Relaxed structures from a DFT study of AlMe2(OiPr) adsorbed on bare NiSi(010), in the setting Pnma, whose b is the shortest axis

They can include metastable forms and reference structures, such as a clean host or a free molecule. Learned potentials proposed many of the starting structures, and made any amorphous part.

A slab (AlC5H13Ni80OSi80), relaxed in r2SCAN+rVV10 with the first 64 atoms held:
180
Lattice="15.057 0 0 -1.2938 15.0013 0 0 0 31" pbc="T T F"
Si 0.959 0.353 5
Si 8.488 0.353 5
Si 4.033 0.986 5
Si 11.562 0.986 5
Ni 6.283 1.199 5
Ni 13.811 1.199 5
Ni 0.978 2.612 5
Ni 8.506 2.612 5
Si 4.4 4.103 5
Si 11.929 4.103 5
Si -0.054 4.736 5
Si 7.474 4.736 5
Ni 2.195 4.949 5
Ni 9.724 4.949 5
Ni 4.419 6.363 5
Ni 11.947 6.363 5
Si 0.312 7.853 5
Si 7.841 7.853 5
Si 3.386 8.487 5
Si 10.915 8.487 5
Ni 5.636 8.699 5
Ni 13.165 8.699 5
Ni 0.331 10.113 5
Ni 7.859 10.113 5
Si 3.753 11.604 5
Si 11.282 11.604 5
Si -0.701 12.237 5
Si 6.827 12.237 5
Ni 1.548 12.45 5
Ni 9.077 12.45 5
Ni 3.772 13.863 5
Ni 11.3 13.863 5
Ni 2.463 1.138 6.674
Ni 9.991 1.138 6.674
Ni 4.686 2.551 6.674
Ni 12.215 2.551 6.674
Si 6.936 2.764 6.674
Si 14.464 2.764 6.674
Si 2.482 3.398 6.674
Si 10.01 3.398 6.674
Ni 5.904 4.888 6.674
Ni 13.432 4.888 6.674
Ni 0.599 6.302 6.674
Ni 8.127 6.302 6.674
Si 2.848 6.515 6.674
Si 10.377 6.515 6.674
Si 5.922 7.148 6.674
Si 13.451 7.148 6.674
Ni 1.816 8.639 6.674
Ni 9.344 8.639 6.674
Ni 4.04 10.052 6.674
Ni 11.568 10.052 6.674
Si 6.289 10.265 6.674
Si 13.818 10.265 6.674
Si 1.835 10.898 6.674
Si 9.363 10.898 6.674
Ni 5.257 12.389 6.674
Ni 12.785 12.389 6.674
Ni -0.048 13.802 6.674
Ni 7.48 13.802 6.674
Si 2.201 14.015 6.674
Si 9.73 14.015 6.674
Si 5.275 14.649 6.674
Si 12.804 14.649 6.674
Si 0.828 0.475 8.183
Si 4.165 0.873 8.187
Si 4.268 4.225 8.186
Si 7.614 4.616 8.18
Si 7.726 7.973 8.184
Si 11.032 8.376 8.196
Si 11.154 11.713 8.199
Si -0.567 12.119 8.193
Ni 0.921 2.711 8.349
Ni 7.825 10.207 8.319
Si 8.575 0.279 8.437
Si 11.492 1.066 8.423
Ni 6.383 1.151 8.358
Ni 13.746 1.281 8.374
Ni 8.599 2.549 8.365
Si 12.023 4.045 8.424
Si -0.119 4.826 8.426
Ni 9.831 4.901 8.357
Ni 2.136 5.041 8.385
Ni 12.032 6.312 8.367
Ni 4.359 6.461 8.365
Si 0.399 7.798 8.421
Si 3.325 8.57 8.422
Ni 13.254 8.654 8.356
Ni 5.581 8.797 8.416
Ni 0.419 10.06 8.378
Si 3.845 11.535 8.429
Si 6.768 12.323 8.418
Ni 1.663 12.39 8.402
Ni 9.02 12.529 8.371
Ni 3.856 13.808 8.366
Ni 11.242 13.955 8.362
Ni 2.473 1.143 9.601
Ni 4.68 2.573 9.613
Ni 5.928 4.866 9.595
Ni 8.135 6.307 9.607
Ni 9.354 8.628 9.636
Ni 11.541 10.063 9.634
Ni 12.795 12.38 9.616
Ni -0.059 13.824 9.605
Si 6.906 2.837 9.897
Si 2.555 3.371 9.902
Si 10.348 6.593 9.914
Si 6.009 7.09 9.87
Si 13.766 10.339 9.905
Si 9.391 10.861 9.935
Si 2.163 14.117 9.9
Si 12.885 14.614 9.905
Si 6.369 10.275 10.133
Ni 10.058 1.127 10.247
Si 14.504 2.697 10.168
Si 9.932 3.414 10.166
Si 2.906 6.524 10.197
Si 13.348 7.169 10.166
Ni 1.883 8.644 10.229
Si 1.8 10.91 10.205
Ni 5.299 12.38 10.213
Si 9.736 13.915 10.177
Si 5.185 14.658 10.17
Ni 12.207 2.624 10.25
Ni 13.509 4.886 10.254
Ni 0.595 6.387 10.254
Ni 4.04 10.115 10.282
Ni 7.452 13.859 10.279
Ni 5.983 1.518 11.487
Ni 1.341 2.34 11.514
Ni 9.431 5.258 11.499
Ni 4.802 6.112 11.485
Si 7.972 7.535 11.534
Ni 5.873 8.574 11.525
Ni 12.849 9.033 11.517
Ni 1.274 12.782 11.474
Ni 11.636 13.587 11.498
Si 1.2 0.014 11.574
Si 8.179 0.692 11.621
Si 11.939 0.707 11.595
Ni 14.138 1.004 11.593
Si 3.664 1.259 11.563
Ni 8.277 2.915 11.601
Si 4.647 3.797 11.563
Si 0.339 4.474 11.617
Si 11.625 4.459 11.618
Ni 2.531 4.787 11.568
Si 7.123 4.952 11.566
Ni 11.711 6.681 11.626
Si -0.021 8.228 11.58
Si 10.538 8.702 11.601
Ni 8.168 9.828 11.556
Ni 0.105 10.437 11.595
Si 11.495 11.276 11.573
Ni 9.36 12.239 11.624
Si -1.042 12.46 11.562
Ni 3.514 14.21 11.629
Si 3.489 11.959 11.679
Si 7.111 12.027 11.802
Si 3.692 8.223 11.858
Al 5.684 10.416 13.102
O 4 11.358 13.252
H 2.087 7.463 13.594
C 2.855 8.239 13.552
H 3.669 14.144 13.694
H 2.383 9.202 13.752
H 5.318 13.531 14.04
H 1.668 12.608 14.064
H 3.595 8.031 14.328
C 4.282 13.529 14.383
C 3.728 12.125 14.501
C 2.254 12.081 14.824
H 6.908 9.118 14.902
C 6.107 9.861 14.94
H 1.892 11.056 14.897
H 4.291 11.574 15.256
H 4.232 14.03 15.352
H 5.264 9.409 15.469
H 6.474 10.701 15.539
H 2.087 12.575 15.783

A slab (AlC5H13Ni80OSi80), relaxed in rev-vdW-DF2 with the first 64 atoms held:
180
Lattice="15.1925 0 0 -1.3054 15.1363 0 0 0 31.279" pbc="T T F"
Si 0.968 0.356 5.045
Si 8.564 0.356 5.045
Si 4.069 0.995 5.045
Si 11.666 0.995 5.045
Ni 6.34 1.21 5.045
Ni 13.935 1.21 5.045
Ni 0.987 2.635 5.045
Ni 8.583 2.635 5.045
Si 4.44 4.14 5.045
Si 12.036 4.14 5.045
Si -0.054 4.779 5.045
Si 7.541 4.779 5.045
Ni 2.215 4.993 5.045
Ni 9.812 4.993 5.045
Ni 4.459 6.42 5.045
Ni 12.055 6.42 5.045
Si 0.315 7.924 5.045
Si 7.912 7.924 5.045
Si 3.417 8.563 5.045
Si 11.013 8.563 5.045
Ni 5.687 8.777 5.045
Ni 13.284 8.777 5.045
Ni 0.334 10.204 5.045
Ni 7.93 10.204 5.045
Si 3.787 11.708 5.045
Si 11.383 11.708 5.045
Si -0.707 12.347 5.045
Si 6.888 12.347 5.045
Ni 1.562 12.562 5.045
Ni 9.159 12.562 5.045
Ni 3.806 13.988 5.045
Ni 11.402 13.988 5.045
Ni 2.485 1.148 6.734
Ni 10.081 1.148 6.734
Ni 4.728 2.574 6.734
Ni 12.325 2.574 6.734
Si 6.998 2.789 6.734
Si 14.594 2.789 6.734
Si 2.504 3.429 6.734
Si 10.1 3.429 6.734
Ni 5.957 4.932 6.734
Ni 13.553 4.932 6.734
Ni 0.604 6.359 6.734
Ni 8.2 6.359 6.734
Si 2.874 6.574 6.734
Si 10.47 6.574 6.734
Si 5.975 7.212 6.734
Si 13.572 7.212 6.734
Ni 1.832 8.717 6.734
Ni 9.428 8.717 6.734
Ni 4.076 10.143 6.734
Ni 11.672 10.143 6.734
Si 6.346 10.357 6.734
Si 13.942 10.357 6.734
Si 1.851 10.996 6.734
Si 9.447 10.996 6.734
Ni 5.304 12.5 6.734
Ni 12.9 12.5 6.734
Ni -0.048 13.926 6.734
Ni 7.547 13.926 6.734
Si 2.221 14.141 6.734
Si 9.818 14.141 6.734
Si 5.323 14.781 6.734
Si 12.919 14.781 6.734
Si 8.468 0.46 8.285
Si 11.797 0.909 8.286
Si 11.923 4.25 8.273
Si 0.072 4.676 8.271
Si 0.2 8.05 8.261
Si 3.54 8.478 8.27
Si 3.689 11.813 8.277
Si 7.008 12.255 8.281
Ni 6.298 1.281 8.438
Ni 1.066 2.588 8.439
Ni 8.53 2.72 8.432
Ni 9.754 5.068 8.445
Ni 4.538 6.373 8.446
Ni 11.998 6.511 8.413
Ni 5.784 8.735 8.424
Ni 13.225 8.866 8.434
Ni 8.01 10.161 8.44
Ni 0.281 10.304 8.423
Ni 9.252 12.517 8.426
Ni 1.517 12.635 8.431
Ni 11.484 13.944 8.428
Ni 3.768 14.065 8.411
Si 1.074 0.309 8.484
Si 4.032 1.067 8.468
Ni 14.052 1.17 8.466
Si 4.537 4.093 8.483
Ni 2.312 4.923 8.493
Si 7.472 4.865 8.512
Si 8.009 7.879 8.493
Si 10.956 8.657 8.492
Si 11.481 11.661 8.493
Si -0.759 12.443 8.49
Ni 10.108 1.134 9.749
Ni 12.34 2.609 9.747
Ni 13.568 4.932 9.71
Ni 0.57 6.394 9.719
Ni 1.84 8.725 9.723
Ni 4.063 10.161 9.748
Ni 5.326 12.482 9.747
Ni 7.539 13.94 9.754
Si 10.172 3.387 9.989
Si 2.818 6.673 9.956
Si 13.611 7.191 9.979
Si 6.308 10.411 9.999
Si 1.912 10.975 9.995
Si 9.784 14.194 9.995
Si 5.383 14.736 9.996
Si 14.616 2.906 10.073
Si 10.513 6.512 10.242
Si 5.915 7.225 10.239
Si 13.982 10.287 10.248
Si 9.376 11.025 10.247
Si 2.29 14.023 10.246
Si 12.823 14.768 10.244
Ni 2.599 1.092 10.302
Ni 4.706 2.619 10.283
Si 7.019 2.702 10.251
Si 2.341 3.362 10.302
Ni 8.195 6.425 10.323
Ni 9.501 8.718 10.322
Ni 11.668 10.217 10.324
Ni 12.983 12.489 10.329
Ni -0.037 13.991 10.309
Ni 6.011 4.909 10.377
Ni 1.915 5.274 11.523
Si 0.685 0.76 11.588
Ni 13.673 1.496 11.581
Ni 8.909 2.39 11.619
Ni 12.406 6.161 11.636
Ni 4.226 6.705 11.649
Ni 5.407 9.059 11.611
Ni 0.671 9.956 11.629
Ni 8.886 12.867 11.633
Si 8.79 0.041 11.715
Si 4.449 0.703 11.732
Ni 6.662 1.006 11.705
Si 11.344 1.173 11.708
Si 12.218 3.824 11.707
Si 4.143 4.436 11.722
Si 7.898 4.528 11.736
Ni 10.11 4.82 11.678
Si -0.439 5.099 11.681
Si 0.509 7.634 11.686
Si 7.636 8.247 11.745
Ni 13.576 8.599 11.69
Si 3.078 8.753 11.695
Ni 7.723 10.487 11.696
Si 3.999 11.374 11.725
Si -0.345 12.099 11.75
Ni 1.88 12.363 11.719
Si 6.563 12.527 11.711
Ni 4.167 13.709 11.651
Ni 11.184 14.271 11.715
Si 11.357 8.315 11.752
Si 11.105 12.03 11.75
Ni 0.688 3.043 12.003
O 3.996 3.844 13.382
H 5.885 3.041 13.566
Al 2.172 4.34 13.749
H 0.17 2.296 13.949
H 5.968 5.497 14.109
C 1.134 2.695 14.318
C 5.143 3.494 14.252
H 1.789 1.832 14.503
H 4.281 1.57 14.755
H 2.8 6.606 14.838
C 5.705 4.756 14.88
C 2.134 5.769 15.099
H 1.114 6.179 15.182
C 4.683 2.46 15.258
H 0.848 3.136 15.293
H 6.62 4.512 15.44
H 4.98 5.209 15.571
H 5.539 2.147 15.874
H 3.916 2.874 15.931
H 2.42 5.4 16.099

A slab (AlC5H13Ni80OSi80), relaxed in vdW-DF2 with the first 64 atoms held:
180
Lattice="15.6532 0 0 -1.345 15.5953 0 0 0 32.2276" pbc="T T F"
Si 0.997 0.367 5.198
Si 8.824 0.367 5.198
Si 4.193 1.025 5.198
Si 12.02 1.025 5.198
Ni 6.532 1.247 5.198
Ni 14.358 1.247 5.198
Ni 1.017 2.715 5.198
Ni 8.843 2.715 5.198
Si 4.574 4.266 5.198
Si 12.401 4.266 5.198
Si -0.056 4.923 5.198
Si 7.77 4.923 5.198
Ni 2.282 5.145 5.198
Ni 10.109 5.145 5.198
Ni 4.594 6.615 5.198
Ni 12.42 6.615 5.198
Si 0.324 8.164 5.198
Si 8.151 8.164 5.198
Si 3.52 8.823 5.198
Si 11.347 8.823 5.198
Ni 5.859 9.043 5.198
Ni 13.686 9.043 5.198
Ni 0.344 10.514 5.198
Ni 8.17 10.514 5.198
Si 3.902 12.063 5.198
Si 11.729 12.063 5.198
Si -0.729 12.722 5.198
Si 7.097 12.722 5.198
Ni 1.609 12.943 5.198
Ni 9.436 12.943 5.198
Ni 3.921 14.412 5.198
Ni 11.748 14.412 5.198
Ni 2.56 1.183 6.938
Ni 10.387 1.183 6.938
Ni 4.872 2.652 6.938
Ni 12.699 2.652 6.938
Si 7.211 2.873 6.938
Si 15.037 2.873 6.938
Si 2.58 3.533 6.938
Si 10.406 3.533 6.938
Ni 6.138 5.082 6.938
Ni 13.964 5.082 6.938
Ni 0.623 6.552 6.938
Ni 8.449 6.552 6.938
Si 2.961 6.773 6.938
Si 10.788 6.773 6.938
Si 6.157 7.431 6.938
Si 13.984 7.431 6.938
Ni 1.888 8.981 6.938
Ni 9.714 8.981 6.938
Ni 4.2 10.45 6.938
Ni 12.026 10.45 6.938
Si 6.538 10.672 6.938
Si 14.365 10.672 6.938
Si 1.908 11.33 6.938
Si 9.734 11.33 6.938
Ni 5.465 12.88 6.938
Ni 13.291 12.88 6.938
Ni -0.05 14.349 6.938
Ni 7.776 14.349 6.938
Si 2.288 14.57 6.938
Si 10.115 14.57 6.938
Si 5.484 15.229 6.938
Si 13.311 15.229 6.938
Si 1.013 0.401 8.645
Si 8.836 0.411 8.642
Si 12.068 1.033 8.636
Ni 0.998 2.723 8.648
Si 12.39 4.307 8.632
Si -0.001 4.928 8.625
Si 0.322 8.213 8.634
Si 8.171 8.202 8.647
Si 3.563 8.833 8.638
Si 11.382 8.84 8.648
Si 3.907 12.116 8.629
Si 11.743 12.102 8.648
Si -0.693 12.74 8.645
Si 7.145 12.728 8.638
Si 4.235 1.053 8.654
Ni 6.55 1.225 8.676
Ni 14.385 1.218 8.666
Ni 8.807 2.736 8.669
Si 4.62 4.299 8.67
Si 7.778 4.94 8.688
Ni 2.32 5.104 8.718
Ni 10.114 5.121 8.664
Ni 4.569 6.626 8.683
Ni 12.389 6.636 8.652
Ni 5.886 9.017 8.652
Ni 13.7 9.03 8.655
Ni 0.313 10.54 8.66
Ni 8.151 10.527 8.659
Ni 1.626 12.927 8.654
Ni 9.463 12.914 8.665
Ni 3.895 14.436 8.663
Ni 11.728 14.427 8.659
Ni 14.004 5.08 10.301
Ni 1.923 8.994 10.342
Ni 4.184 10.515 10.336
Ni 2.62 1.154 10.395
Ni 10.457 1.167 10.362
Ni 12.684 2.708 10.365
Si 7.172 2.879 10.415
Si 14.988 2.906 10.367
Si 2.583 3.446 10.403
Si 10.44 3.484 10.374
Ni 0.586 6.61 10.366
Ni 8.444 6.612 10.394
Si 2.881 6.837 10.364
Si 10.756 6.787 10.391
Si 6.197 7.388 10.382
Si 13.996 7.394 10.366
Ni 9.78 8.964 10.397
Ni 12.009 10.511 10.386
Si 6.494 10.685 10.375
Si 14.317 10.687 10.393
Si 1.924 11.297 10.375
Si 9.752 11.279 10.396
Ni 5.531 12.855 10.365
Ni 13.355 12.869 10.388
Ni -0.069 14.409 10.388
Ni 7.775 14.398 10.357
Si 2.241 14.559 10.398
Si 10.078 14.581 10.383
Si 5.522 15.16 10.373
Si 13.323 15.182 10.395
Ni 4.849 2.727 10.466
Ni 6.207 5.056 10.531
Ni 6.603 1.208 11.899
Ni 14.383 1.269 11.901
Ni 8.878 2.735 11.911
Ni 0.973 2.791 11.944
Ni 2.227 5.146 11.867
Ni 10.218 5.133 11.918
Ni 12.442 6.64 11.916
Ni 4.556 6.733 11.855
Ni 13.726 9.038 11.913
Ni 5.876 9.05 11.895
Ni 0.346 10.544 11.913
Ni 8.156 10.553 11.916
Ni 1.652 12.922 11.931
Ni 9.468 12.944 11.915
Ni 3.942 14.397 11.902
Ni 11.741 14.451 11.923
Si 0.907 0.48 12.048
Si 4.342 0.898 12.014
Si 8.78 0.435 12.063
Si 12.108 0.962 12.066
Si 12.4 4.334 12.085
Si 4.446 4.454 12.087
Si -0.064 4.886 12.059
Si 7.972 4.874 12.073
Si 0.255 8.251 12.059
Si 8.07 8.265 12.088
Si 3.578 8.833 12.068
Si 11.455 8.751 12.074
Si 3.831 12.106 12.068
Si 11.655 12.158 12.071
Si -0.627 12.656 12.072
Si 7.19 12.667 12.061
O 4.415 3.957 13.807
H 6.395 3.352 14.005
Al 2.563 4.325 14.308
C 5.617 3.677 14.698
H 6.211 5.773 14.677
H 2.192 1.763 14.822
H 3.097 6.829 14.883
H 4.935 1.656 15.117
H 0.717 2.68 15.127
C 1.809 2.716 15.195
C 2.437 6.053 15.279
H 1.415 6.445 15.254
C 6.025 4.974 15.398
C 5.28 2.539 15.657
H 6.946 4.804 15.961
H 5.25 5.305 16.093
H 6.184 2.27 16.209
H 2.058 2.778 16.263
H 2.695 5.893 16.334
H 4.517 2.834 16.38

A slab (AlC5H13Ni80OSi80), relaxed in rev-vdW-DF2 with the first 64 atoms held:
180
Lattice="15.1925 0 0 -1.3054 15.1363 0 0 0 31.279" pbc="T T F"
Si 0.968 0.356 5.045
Si 8.564 0.356 5.045
Si 4.069 0.995 5.045
Si 11.666 0.995 5.045
Ni 6.34 1.21 5.045
Ni 13.935 1.21 5.045
Ni 0.987 2.635 5.045
Ni 8.583 2.635 5.045
Si 4.44 4.14 5.045
Si 12.036 4.14 5.045
Si -0.054 4.779 5.045
Si 7.541 4.779 5.045
Ni 2.215 4.993 5.045
Ni 9.812 4.993 5.045
Ni 4.459 6.42 5.045
Ni 12.055 6.42 5.045
Si 0.315 7.924 5.045
Si 7.912 7.924 5.045
Si 3.417 8.563 5.045
Si 11.013 8.563 5.045
Ni 5.687 8.777 5.045
Ni 13.284 8.777 5.045
Ni 0.334 10.204 5.045
Ni 7.93 10.204 5.045
Si 3.787 11.708 5.045
Si 11.383 11.708 5.045
Si -0.707 12.347 5.045
Si 6.888 12.347 5.045
Ni 1.562 12.562 5.045
Ni 9.159 12.562 5.045
Ni 3.806 13.988 5.045
Ni 11.402 13.988 5.045
Ni 2.485 1.148 6.734
Ni 10.081 1.148 6.734
Ni 4.728 2.574 6.734
Ni 12.325 2.574 6.734
Si 6.998 2.789 6.734
Si 14.594 2.789 6.734
Si 2.504 3.429 6.734
Si 10.1 3.429 6.734
Ni 5.957 4.932 6.734
Ni 13.553 4.932 6.734
Ni 0.604 6.359 6.734
Ni 8.2 6.359 6.734
Si 2.874 6.574 6.734
Si 10.47 6.574 6.734
Si 5.975 7.212 6.734
Si 13.572 7.212 6.734
Ni 1.832 8.717 6.734
Ni 9.428 8.717 6.734
Ni 4.076 10.143 6.734
Ni 11.672 10.143 6.734
Si 6.346 10.357 6.734
Si 13.942 10.357 6.734
Si 1.851 10.996 6.734
Si 9.447 10.996 6.734
Ni 5.304 12.5 6.734
Ni 12.9 12.5 6.734
Ni -0.048 13.926 6.734
Ni 7.547 13.926 6.734
Si 2.221 14.141 6.734
Si 9.818 14.141 6.734
Si 5.323 14.781 6.734
Si 12.919 14.781 6.734
Si 8.453 0.481 8.267
Si 11.786 0.914 8.274
Si 11.937 4.239 8.286
Si 0.057 4.681 8.285
Si 0.206 8.039 8.28
Si 3.544 8.462 8.269
Si 3.685 11.825 8.272
Si 7.016 12.248 8.273
Ni 14.027 1.185 8.389
Ni 6.279 1.291 8.433
Ni 1.064 2.595 8.441
Ni 8.526 2.736 8.428
Ni 2.306 4.946 8.427
Ni 9.764 5.068 8.435
Ni 4.54 6.371 8.441
Ni 12.004 6.501 8.425
Ni 5.787 8.732 8.419
Ni 13.232 8.854 8.446
Ni 9.259 12.512 8.436
Ni 1.51 12.636 8.44
Ni 3.754 14.081 8.421
Si 1.071 0.316 8.491
Si 4.003 1.086 8.506
Si 4.533 4.092 8.492
Si 7.488 4.879 8.494
Si 8.014 7.882 8.494
Si 10.963 8.654 8.49
Ni 8.021 10.163 8.451
Ni 0.267 10.305 8.468
Si 11.482 11.667 8.492
Si -0.771 12.437 8.498
Ni 11.496 13.95 8.479
Ni 10.087 1.155 9.733
Ni 0.591 6.369 9.741
Ni 1.858 8.696 9.727
Ni 4.079 10.155 9.72
Ni 5.331 12.493 9.734
Ni 7.52 13.956 9.717
Ni 12.309 2.587 9.769
Ni 13.57 4.902 9.761
Si 14.555 2.799 10.019
Si 10.16 3.404 10.001
Si 2.832 6.627 9.991
Si 13.634 7.162 9.991
Si 6.312 10.413 9.987
Si 1.944 10.951 9.973
Si 9.754 14.209 9.96
Si 5.38 14.753 9.984
Si 7.015 2.717 10.241
Si 2.41 3.43 10.25
Si 10.497 6.481 10.241
Si 5.904 7.249 10.246
Si 2.246 14.07 10.238
Si 12.921 14.844 10.199
Ni 4.713 2.64 10.32
Ni 6.024 4.937 10.321
Ni 8.191 6.438 10.325
Ni 9.508 8.723 10.323
Ni 11.672 10.212 10.304
Si 13.955 10.318 10.281
Si 9.444 11.051 10.276
Ni -0.056 13.965 10.293
Ni 2.546 1.129 10.354
Ni 12.966 12.501 10.36
Ni 8.878 2.402 11.607
Ni 1.935 5.279 11.613
Ni 12.382 6.162 11.625
Ni 5.4 9.102 11.626
Ni 0.675 9.975 11.583
Ni 8.888 12.906 11.593
Ni 4.126 13.735 11.6
Ni 11.273 14.192 11.623
Si 8.786 0.054 11.692
Si 4.412 0.739 11.748
Ni 6.638 1.018 11.692
Si 11.374 1.067 11.653
Ni 13.664 1.452 11.651
Ni 0.775 2.866 11.708
Si 12.235 3.819 11.729
Si 4.154 4.465 11.72
Si 7.886 4.537 11.731
Ni 10.111 4.807 11.712
Si -0.369 4.917 11.698
Ni 4.251 6.702 11.684
Si 0.531 7.622 11.691
Si 7.636 8.272 11.732
Si 11.387 8.288 11.694
Ni 13.6 8.59 11.685
Si 3.083 8.734 11.701
Ni 7.747 10.503 11.664
Si 4.058 11.381 11.696
Ni 1.915 12.352 11.684
Si 6.582 12.536 11.691
Si -0.334 12.129 11.779
Si 0.763 0.595 11.897
Si 11.105 11.975 11.944
Al 13.116 14.196 13.217
O -1.017 12.563 13.363
H 10.451 10.312 13.691
C 11.165 11.15 13.657
H 12.168 10.762 13.88
H 1.716 12.669 13.95
H 0.57 10.363 14.123
H 10.876 11.883 14.425
H 0.842 14.13 14.51
C -0.308 12.283 14.652
C 0.996 13.057 14.701
H 14.101 10.255 14.772
C -0.135 10.791 14.854
H 13.174 0.334 15.025
C 12.565 14.619 15.066
H -1.004 12.676 15.407
H 12.044 13.786 15.563
H 1.464 12.939 15.69
H 13.419 14.92 15.695
H 0.271 10.616 15.862

A slab (AlC5H13Ni80OSi80), relaxed in vdW-DF2 with the first 64 atoms held:
180
Lattice="15.6532 0 0 -1.345 15.5953 0 0 0 32.2276" pbc="T T F"
Si 0.997 0.367 5.198
Si 8.824 0.367 5.198
Si 4.193 1.025 5.198
Si 12.02 1.025 5.198
Ni 6.532 1.247 5.198
Ni 14.358 1.247 5.198
Ni 1.017 2.715 5.198
Ni 8.843 2.715 5.198
Si 4.574 4.266 5.198
Si 12.401 4.266 5.198
Si -0.056 4.923 5.198
Si 7.77 4.923 5.198
Ni 2.282 5.145 5.198
Ni 10.109 5.145 5.198
Ni 4.594 6.615 5.198
Ni 12.42 6.615 5.198
Si 0.324 8.164 5.198
Si 8.151 8.164 5.198
Si 3.52 8.823 5.198
Si 11.347 8.823 5.198
Ni 5.859 9.043 5.198
Ni 13.686 9.043 5.198
Ni 0.344 10.514 5.198
Ni 8.17 10.514 5.198
Si 3.902 12.063 5.198
Si 11.729 12.063 5.198
Si -0.729 12.722 5.198
Si 7.097 12.722 5.198
Ni 1.609 12.943 5.198
Ni 9.436 12.943 5.198
Ni 3.921 14.412 5.198
Ni 11.748 14.412 5.198
Ni 2.56 1.183 6.938
Ni 10.387 1.183 6.938
Ni 4.872 2.652 6.938
Ni 12.699 2.652 6.938
Si 7.211 2.873 6.938
Si 15.037 2.873 6.938
Si 2.58 3.533 6.938
Si 10.406 3.533 6.938
Ni 6.138 5.082 6.938
Ni 13.964 5.082 6.938
Ni 0.623 6.552 6.938
Ni 8.449 6.552 6.938
Si 2.961 6.773 6.938
Si 10.788 6.773 6.938
Si 6.157 7.431 6.938
Si 13.984 7.431 6.938
Ni 1.888 8.981 6.938
Ni 9.714 8.981 6.938
Ni 4.2 10.45 6.938
Ni 12.026 10.45 6.938
Si 6.538 10.672 6.938
Si 14.365 10.672 6.938
Si 1.908 11.33 6.938
Si 9.734 11.33 6.938
Ni 5.465 12.88 6.938
Ni 13.291 12.88 6.938
Ni -0.05 14.349 6.938
Ni 7.776 14.349 6.938
Si 2.288 14.57 6.938
Si 10.115 14.57 6.938
Si 5.484 15.229 6.938
Si 13.311 15.229 6.938
Si 8.807 0.424 8.62
Si 12.068 1.049 8.621
Ni 14.385 1.227 8.632
Si 4.588 4.299 8.648
Si 12.408 4.306 8.64
Si -0.012 4.918 8.636
Si 7.805 4.947 8.646
Si 0.33 8.215 8.636
Si 8.168 8.2 8.648
Si 3.574 8.82 8.627
Si 3.907 12.109 8.63
Si 7.161 12.726 8.625
Ni 3.89 14.438 8.649
Si 1.019 0.387 8.674
Si 4.214 1.045 8.658
Ni 6.534 1.236 8.652
Ni 0.993 2.722 8.673
Ni 8.806 2.75 8.658
Ni 2.307 5.114 8.658
Ni 10.126 5.129 8.654
Ni 4.576 6.623 8.658
Ni 12.391 6.632 8.663
Si 11.387 8.851 8.65
Ni 5.889 9.013 8.658
Ni 13.7 9.021 8.666
Ni 0.297 10.546 8.714
Ni 8.161 10.526 8.66
Si 11.761 12.092 8.675
Si -0.72 12.749 8.692
Ni 1.612 12.921 8.675
Ni 9.476 12.908 8.697
Ni 11.732 14.421 8.692
Ni 10.405 1.209 10.305
Ni 0.622 6.592 10.328
Ni 4.215 10.486 10.335
Si 2 11.265 10.341
Ni 5.532 12.875 10.316
Ni 7.736 14.431 10.341
Si 10.042 14.662 10.334
Si 13.347 15.187 10.346
Ni 2.614 1.166 10.42
Ni 4.847 2.711 10.396
Ni 12.673 2.703 10.375
Si 14.978 2.841 10.405
Si 7.155 2.885 10.395
Si 2.591 3.481 10.395
Si 10.416 3.507 10.376
Ni 14.023 5.043 10.366
Ni 6.196 5.07 10.385
Ni 8.427 6.613 10.392
Si 2.927 6.781 10.379
Si 10.732 6.759 10.393
Si 6.172 7.386 10.398
Si 14.022 7.35 10.361
Ni 1.964 8.953 10.358
Ni 9.777 8.966 10.386
Si 6.502 10.689 10.363
Si 14.285 10.685 10.428
Si 9.781 11.279 10.433
Si 2.238 14.601 10.374
Si 5.5 15.194 10.362
Ni 11.999 10.521 10.458
Ni 13.359 12.847 10.54
Ni -0.084 14.399 10.475
Ni 0.399 10.533 11.823
Ni 9.422 13.026 11.799
Ni 6.571 1.231 11.915
Ni 14.364 1.176 11.95
Ni 8.839 2.747 11.909
Ni 0.995 2.763 11.916
Ni 2.306 5.15 11.908
Ni 10.142 5.13 11.936
Ni 12.441 6.591 11.895
Ni 4.584 6.651 11.922
Ni 13.758 8.992 11.891
Ni 5.89 9.059 11.91
Ni 8.151 10.571 11.906
Ni 1.759 12.912 11.86
Ni 3.931 14.427 11.877
Ni 11.743 14.49 11.904
Si 12.043 0.967 12.024
Si 0.032 4.88 12.045
Si 0.287 8.233 12.029
Si 11.496 8.676 11.983
Si 7.168 12.679 12.039
Si 8.766 0.454 12.058
Si 4.3 0.946 12.095
Si 12.318 4.31 12.081
Si 4.494 4.359 12.074
Si 7.864 4.858 12.069
Si 8.078 8.278 12.064
Si 3.616 8.764 12.065
Si 3.937 12.118 12.073
Si -0.496 12.65 12.115
Si 0.981 0.495 12.189
Si 11.572 12.23 12.238
O -1.127 13.169 13.739
Al 13.446 14.797 13.655
C 11.717 11.455 13.994
H 10.937 10.704 14.139
H 12.683 10.978 14.161
H 1.581 13.416 14.534
H 0.608 10.995 14.553
H 11.571 12.242 14.74
H 14.574 10.749 15.044
C -0.444 12.835 15.085
C -0.181 11.338 15.225
H 0.597 14.755 15.152
C 0.811 13.69 15.261
H 13.693 0.578 15.498
C 12.982 15.283 15.521
H 14.446 13.133 15.803
H 12.416 14.491 16.023
H 13.857 15.516 16.137
H 0.145 11.151 16.252
H 1.215 13.523 16.263
